Relaxed crystal structures

In3(PO4)2 (I-43d), relaxed in r2SCAN:
{"group": "I-43d", "cell": {"a": 11.165}, "sites": [["In", "24d", 0.2558, 0, 0.25], ["P", "16c", 0.0452, 0.0452, 0.0452], ["O", "16c", 0.214, 0.214, 0.214], ["O", "48e", 0.0376, 0.3812, 0.1263]]}

YIn2(PO4)3 (Imma), relaxed in r2SCAN:
{"group": "Imma", "cell": {"a": 20.294, "b": 6.771, "c": 5.939}, "sites": [["Y", "4e", 0, 0.25, 0.8776], ["In", "8i", 0.3329, 0.25, 0.8744], ["P", "4e", 0, 0.25, 0.3792], ["P", "8i", 0.3313, 0.25, 0.3735], ["O", "8h", 0, 0.0733, 0.2178], ["O", "16j", 0.332, 0.0734, 0.2081], ["O", "8i", 0.0596, 0.25, 0.5398], ["O", "8i", 0.2729, 0.25, 0.5406], ["O", "8i", 0.3899, 0.25, 0.5385]]}

InPO4 (P3121), relaxed in r2SCAN:
{"group": "P3_121", "cell": {"a": 4.953, "c": 11.743}, "sites": [["In", "3a", 0.4418, 0, "1/3"], ["P", "3b", 0.426, 0, "5/6"], ["O", "6c", 0.4198, 0.3724, 0.394], ["O", "6c", 0.3849, 0.2832, 0.8574]]}

ScIn3(PO4)4 (P-4m2), relaxed in r2SCAN:
{"group": "P-4m2", "cell": {"a": 6.666, "c": 5.876}, "sites": [["Sc", "1a", 0, 0, 0], ["In", "1c", 0.5, 0.5, 0.5], ["In", "2g", 0, 0.5, 0.2507], ["P", "1d", 0, 0, 0.5], ["P", "1b", 0.5, 0.5, 0], ["P", "2g", 0, 0.5, 0.7519], ["O", "4j", 0.1764, 0, 0.6696], ["O", "4k", 0.3214, 0.5, 0.1664], ["O", "4j", 0.3193, 0, 0.0839], ["O", "4k", 0.1783, 0.5, 0.5845]]}

NaZnIn2(PO4)3 (C2/c), relaxed in r2SCAN:
{"group": "C2/c", "cell": {"a": 12.015, "b": 12.936, "c": 6.53, "beta": 114.63}, "sites": [["Na", "4b", 0, 0.5, 0], ["Zn", "4e", 0, 0.2697, 0.25], ["In", "8f", 0.2925, 0.6477, 0.383], ["P", "4e", 0, 0.7008, 0.25], ["P", "8f", 0.2371, 0.8845, 0.1261], ["O", "8f", 0.4645, 0.7302, 0.5378], ["O", "8f", 0.102, 0.6265, 0.2629], ["O", "8f", 0.3409, 0.666, 0.1064], ["O", "8f", 0.1274, 0.3897, 0.3308], ["O", "8f", 0.2223, 0.814, 0.307], ["O", "8f", 0.3149, 0.49, 0.3586]]}
